Relaxed structures: Pmmn Cu3Sn(001) on Fm-3m TiN(100)

3 cells of Cu3Sn(001) on 8 of TiN(100), with [100] along [001]; the film is strained by +3.4% and −1.1% in the plane and −1.3% along its normal. The learned potential PET-MAD placed the film on the substrate, for up to three pairs of terminations. DFT then relaxed up to 6 Å on each side of the interface, with the rest of the substrate held and the rest of the film rigid, and the same atoms of each slab alone.

The interface (54 Cu, 48 N, 18 Sn and 48 Ti atoms), relaxed in r2SCAN+rVV10:
168
Lattice="2.9929 2.9929 0 -11.9716 11.9716 0 0 0 40.32" pbc="T T F"
N 0.001 0 7.388
N -2.991 2.992 7.388
N 0.001 2.993 7.388
N -5.984 5.985 7.388
N -2.991 5.985 7.388
N -8.977 8.978 7.388
N -5.984 8.978 7.388
N -8.977 11.971 7.388
Ti -1.496 4.487 7.57
Ti 1.497 4.487 7.57
Ti -4.489 7.48 7.57
Ti -1.496 7.48 7.57
Ti -7.482 10.473 7.57
Ti -4.489 10.473 7.57
Ti -10.475 13.466 7.57
Ti -7.482 13.466 7.57
N 1.496 1.495 9.551
Ti -0.002 2.991 9.572
Ti 2.991 2.991 9.572
N -1.497 4.488 9.551
N 1.496 4.488 9.551
Ti -2.995 5.984 9.572
Ti -0.002 5.984 9.572
N -4.49 7.481 9.551
N -1.497 7.481 9.551
Ti -5.988 8.977 9.572
Ti -2.995 8.977 9.572
N -7.482 10.473 9.551
N -4.49 10.473 9.551
Ti -8.981 11.97 9.572
Ti -5.988 11.97 9.572
N -7.482 13.466 9.551
Ti 1.494 1.496 11.652
N 0 2.992 11.681
N 2.992 2.992 11.681
Ti -1.499 4.489 11.652
Ti 1.494 4.489 11.652
N -2.993 5.984 11.681
N 0 5.985 11.681
Ti -4.492 7.482 11.652
Ti -1.499 7.482 11.652
N -5.986 8.977 11.681
N -2.993 8.977 11.681
Ti -7.485 10.475 11.652
Ti -4.492 10.475 11.652
N -8.979 11.97 11.681
N -5.986 11.97 11.681
Ti -7.485 13.468 11.652
N 1.493 1.497 13.761
Ti -0.002 2.992 13.799
Ti 2.99 2.993 13.793
N -1.497 4.487 13.761
N 1.495 4.489 13.774
Ti -2.994 5.984 13.794
Ti -0.001 5.984 13.793
N -4.49 7.481 13.756
N -1.497 7.48 13.758
Ti -5.987 8.978 13.798
Ti -2.999 8.983 13.793
N -7.485 10.475 13.756
N -4.491 10.475 13.764
Ti -8.981 11.972 13.794
Ti -5.983 11.966 13.793
N -7.485 13.469 13.758
Ti 1.488 1.502 15.885
N -0.002 2.992 15.95
N 2.991 2.991 15.901
Ti -1.492 4.482 15.885
Ti 1.494 4.488 15.903
N -2.994 5.984 15.934
N -0.003 5.986 15.901
Ti -4.49 7.48 15.874
Ti -1.494 7.477 15.888
N -5.987 8.978 15.921
N -2.991 8.974 15.918
Ti -7.485 10.475 15.874
Ti -4.491 10.475 15.885
N -8.982 11.972 15.934
N -5.992 11.975 15.918
Ti -7.489 13.472 15.888
Ti 2.989 2.994 17.949
Ti 0 5.983 17.949
N 1.49 1.499 17.958
Ti -0.003 2.991 18.042
N -1.495 4.484 17.958
Ti -3.002 5.992 18.003
N -4.493 7.483 17.966
N -1.513 7.496 17.957
Ti -2.966 8.949 17.953
Ti -5.988 8.978 17.954
N -7.483 10.473 17.966
N -4.491 10.474 18.006
Ti -8.974 11.964 18.003
Ti -6.016 12 17.953
N -7.47 13.453 17.956
N 1.494 4.488 18.089
Cu 1.49 4.483 20.183
Sn -4.496 10.465 20.433
Sn -0.59 6.559 20.608
Sn -8.401 14.37 20.607
Cu -2.565 8.535 20.775
Cu -6.426 12.395 20.776
Cu 0.856 2.122 21.072
Cu -0.868 3.847 21.076
Cu -3.142 6.119 21.133
Cu -8.841 11.818 21.132
Cu -5.017 7.993 21.177
Cu -6.967 9.942 21.177
Cu 2.405 3.567 22.629
Cu 0.576 5.396 22.634
Cu -1.515 7.487 22.828
Cu -3.56 9.531 22.842
Cu -5.429 11.4 22.843
Cu -7.475 13.447 22.828
Cu -10.017 12.996 23.146
Cu -1.966 4.945 23.15
Cu -5.991 8.969 23.437
Sn -4.001 6.98 23.52
Sn -7.981 10.96 23.519
Sn -0.005 2.983 23.575
Sn -0.479 6.45 25.038
Sn -8.511 14.482 25.037
Sn -4.495 10.466 25.148
Cu 1.491 4.481 25.257
Cu -2.482 8.453 25.256
Cu -6.508 12.48 25.256
Cu 0.98 1.999 25.909
Cu -0.991 3.969 25.91
Cu -3.011 5.989 25.909
Cu -4.981 7.96 25.91
Cu -7.002 9.98 25.909
Cu -8.972 11.95 25.91
Cu 2.502 3.47 27.392
Cu 0.482 5.491 27.393
Cu -1.489 7.461 27.392
Cu -3.509 9.482 27.393
Cu -5.479 11.451 27.392
Cu -7.5 13.472 27.393
Cu -2.001 4.979 28.068
Cu -5.991 8.97 28.068
Cu -9.982 12.961 28.068
Sn -0.005 2.985 28.231
Sn -3.995 6.975 28.231
Sn -7.986 10.966 28.231
Sn -0.505 6.476 29.763
Sn -4.495 10.467 29.763
Sn -8.486 14.457 29.763
Cu 1.489 4.481 29.96
Cu -2.502 8.471 29.96
Cu -6.492 12.462 29.96
Cu 0.941 2.037 30.56
Cu -0.952 3.929 30.559
Cu -3.049 6.028 30.56
Cu -4.942 7.92 30.559
Cu -7.04 10.018 30.56
Cu -8.932 11.91 30.559
Cu 2.507 3.468 32.092
Cu 0.477 5.493 32.091
Cu -1.484 7.458 32.092
Cu -3.513 9.483 32.091
Cu -5.474 11.449 32.092
Cu -7.504 13.474 32.091
Cu -1.999 4.979 32.546
Cu -5.989 8.97 32.546
Cu -9.98 12.96 32.546
Sn -0.007 2.986 32.978
Sn -3.998 6.977 32.978
Sn -7.989 10.967 32.978

The strained slab of Pmmn Cu3Sn(001) alone (54 Cu and 18 Sn atoms), relaxed in r2SCAN+rVV10:
72
Lattice="2.9929 2.9929 0 -11.9716 11.9716 0 0 0 25.92" pbc="T T F"
Sn -0.505 6.477 6.566
Sn -4.495 10.467 6.566
Sn -8.486 14.458 6.566
Cu 1.491 4.481 7.108
Cu -2.5 8.472 7.108
Cu -6.49 12.462 7.108
Cu 1.011 1.968 7.539
Cu -1.023 4.002 7.539
Cu -2.98 5.958 7.539
Cu -5.013 7.992 7.539
Cu -6.97 9.949 7.539
Cu -9.004 11.983 7.539
Cu 2.565 3.407 9.039
Cu 0.416 5.555 9.039
Cu -1.426 7.398 9.039
Cu -3.574 9.546 9.039
Cu -5.417 11.388 9.039
Cu -7.565 13.536 9.039
Cu -2.001 4.98 9.714
Cu -5.992 8.971 9.714
Cu -9.982 12.961 9.714
Sn -0.006 2.985 9.794
Sn -3.996 6.975 9.794
Sn -7.987 10.966 9.794
Sn -0.504 6.476 11.41
Sn -4.495 10.467 11.41
Sn -8.486 14.457 11.41
Cu 1.491 4.481 11.52
Cu -2.5 8.472 11.52
Cu -6.49 12.462 11.52
Cu 0.98 2 12.2
Cu -0.991 3.97 12.201
Cu -3.011 5.99 12.2
Cu -4.981 7.96 12.201
Cu -7.002 9.981 12.2
Cu -8.972 11.951 12.201
Cu 2.502 3.471 13.683
Cu 0.481 5.492 13.684
Cu -1.489 7.461 13.683
Cu -3.509 9.483 13.684
Cu -5.479 11.452 13.683
Cu -7.5 13.473 13.684
Cu -2.001 4.98 14.358
Cu -5.991 8.971 14.358
Cu -9.982 12.961 14.358
Sn -0.005 2.986 14.521
Sn -3.995 6.976 14.521
Sn -7.986 10.967 14.521
Sn -0.505 6.477 16.054
Sn -4.495 10.467 16.054
Sn -8.486 14.458 16.054
Cu 1.489 4.482 16.251
Cu -2.502 8.472 16.251
Cu -6.492 12.463 16.251
Cu -0.952 3.93 16.849
Cu -4.942 7.92 16.849
Cu -8.933 11.911 16.849
Cu 0.941 2.038 16.851
Cu -3.05 6.029 16.851
Cu -7.04 10.019 16.851
Cu 2.507 3.468 18.383
Cu 0.477 5.493 18.382
Cu -1.484 7.459 18.383
Cu -3.513 9.484 18.382
Cu -5.474 11.449 18.383
Cu -7.504 13.475 18.382
Cu -1.999 4.98 18.836
Cu -5.99 8.97 18.836
Cu -9.98 12.961 18.836
Sn -0.008 2.987 19.268
Sn -3.998 6.978 19.268
Sn -7.989 10.968 19.268
